Relaxed structures: F-43m CdSe(110) on Fm-3m CaSe(100)

2 cells of CdSe(110) on 3 of CaSe(100), with [1-10] along [011]; the film is strained by +2.8% and −3.1% in the plane and −0.3% along its normal. The learned potential PET-MAD placed the film on the substrate, for up to three pairs of terminations. DFT then relaxed up to 6 Å on each side of the interface, with the rest of the substrate held and the rest of the film rigid, and the same atoms of each slab alone.

The interface (21 Ca, 22 Cd and 43 Se atoms), relaxed in r2SCAN+rVV10:
86
Lattice="4.1864 0 0 0 12.5591 0 0 0 56" pbc="T T F"
Se 2.094 2.092 6.896
Se 2.094 6.279 6.896
Se 2.094 10.465 6.896
Ca 0.001 -0.001 7.008
Ca 0.001 4.185 7.008
Ca 0.001 8.372 7.008
Se 4.185 -0.001 9.902
Ca 2.094 2.093 9.861
Se 4.185 4.186 9.902
Ca 2.094 6.279 9.861
Se 4.185 8.372 9.902
Ca 2.094 10.466 9.861
Ca 0 0 12.84
Se 2.093 2.093 12.84
Ca 0 4.186 12.84
Se 2.093 6.279 12.84
Ca 0 8.373 12.84
Se 2.093 10.466 12.84
Se 0 0 15.8
Ca 2.093 2.093 15.8
Se 0 4.186 15.8
Ca 2.093 6.279 15.8
Se 0 8.373 15.8
Ca 2.093 10.466 15.8
Ca 0 0 18.76
Se 2.093 2.093 18.76
Ca 0 4.186 18.76
Se 2.093 6.279 18.76
Ca 0 8.373 18.76
Se 2.093 10.466 18.76
Se 0 12.543 21.647
Ca 2.093 2.102 21.677
Se 0 4.218 21.703
Ca 2.093 10.47 21.712
Ca 2.093 6.276 21.766
Se 4.186 8.366 21.8
Ca 4.186 0.099 24.514
Se 2.093 2.048 24.541
Ca 4.186 4.067 24.645
Se 2.093 10.594 24.685
Ca 4.186 8.4 24.8
Se 2.092 6.258 24.903
Se 4.186 3.587 27.468
Cd 2.093 5.166 27.5
Cd 2.094 10.701 27.52
Se 0 9.173 27.591
Se 2.088 0.133 29.291
Cd 4.181 1.791 29.375
Se 2.091 6.454 29.777
Cd 4.184 7.997 29.914
Cd 2.086 11.327 31.593
Se 4.181 3.168 31.661
Cd 2.088 4.764 31.775
Se 4.179 9.733 31.839
Se 2.087 0.139 33.863
Cd 4.18 1.744 33.864
Se 2.087 6.418 33.863
Cd 4.18 8.023 33.864
Se 4.18 3.279 36.016
Cd 2.087 4.883 36.017
Se 4.18 9.558 36.016
Cd 2.087 11.163 36.017
Se 2.087 0.139 38.17
Cd 4.18 1.744 38.17
Se 2.087 6.418 38.17
Cd 4.18 8.023 38.17
Se 4.18 3.279 40.323
Cd 2.087 4.883 40.324
Se 4.18 9.558 40.323
Cd 2.087 11.163 40.324
Se 2.087 0.139 42.477
Cd 4.18 1.744 42.477
Se 2.087 6.418 42.477
Cd 4.18 8.023 42.477
Cd 2.091 4.838 44.569
Cd 2.091 11.117 44.569
Se 4.183 3.231 44.666
Se 4.183 9.51 44.666
Se 2.094 0.124 46.712
Se 2.094 6.404 46.712
Cd 0.002 1.731 46.904
Cd 0.002 8.011 46.904
Cd 2.094 4.409 48.349
Cd 2.094 10.688 48.349
Se 0.001 3.126 49.112
Se 0.001 9.406 49.112

The strained slab of F-43m CdSe(110) alone (22 Cd and 22 Se atoms), relaxed in r2SCAN+rVV10:
44
Lattice="4.1864 0 0 0 12.5591 0 0 0 35.84" pbc="T T F"
Se 4.185 3.132 6.977
Se 0 9.412 6.978
Cd 2.091 4.417 7.743
Cd 2.092 10.696 7.742
Cd 4.186 1.74 9.186
Cd 4.186 8.019 9.187
Se 2.091 0.135 9.378
Se 2.09 6.412 9.379
Se 4.181 3.239 11.423
Se 4.181 9.518 11.425
Cd 2.089 4.846 11.522
Cd 2.089 11.125 11.521
Se 2.084 0.148 13.613
Cd 4.177 1.753 13.614
Se 2.084 6.428 13.613
Cd 4.177 8.033 13.614
Se 4.178 3.288 15.767
Cd 2.084 4.893 15.768
Se 4.178 9.568 15.767
Cd 2.084 11.173 15.768
Se 2.084 0.148 17.92
Cd 4.177 1.753 17.921
Se 2.084 6.428 17.92
Cd 4.177 8.033 17.921
Se 4.178 3.288 20.074
Cd 2.084 4.893 20.075
Se 4.178 9.568 20.074
Cd 2.084 11.173 20.075
Se 2.084 0.148 22.227
Cd 4.177 1.753 22.228
Se 2.084 6.428 22.227
Cd 4.177 8.033 22.228
Cd 2.089 4.847 24.319
Cd 2.089 11.127 24.319
Se 4.181 3.24 24.417
Se 4.181 9.52 24.417
Se 2.091 0.134 26.463
Se 2.091 6.414 26.463
Cd 0 1.741 26.654
Cd 0 8.021 26.654
Cd 2.091 4.419 28.099
Cd 2.091 10.698 28.099
Se 4.185 3.136 28.863
Se 4.185 9.415 28.863
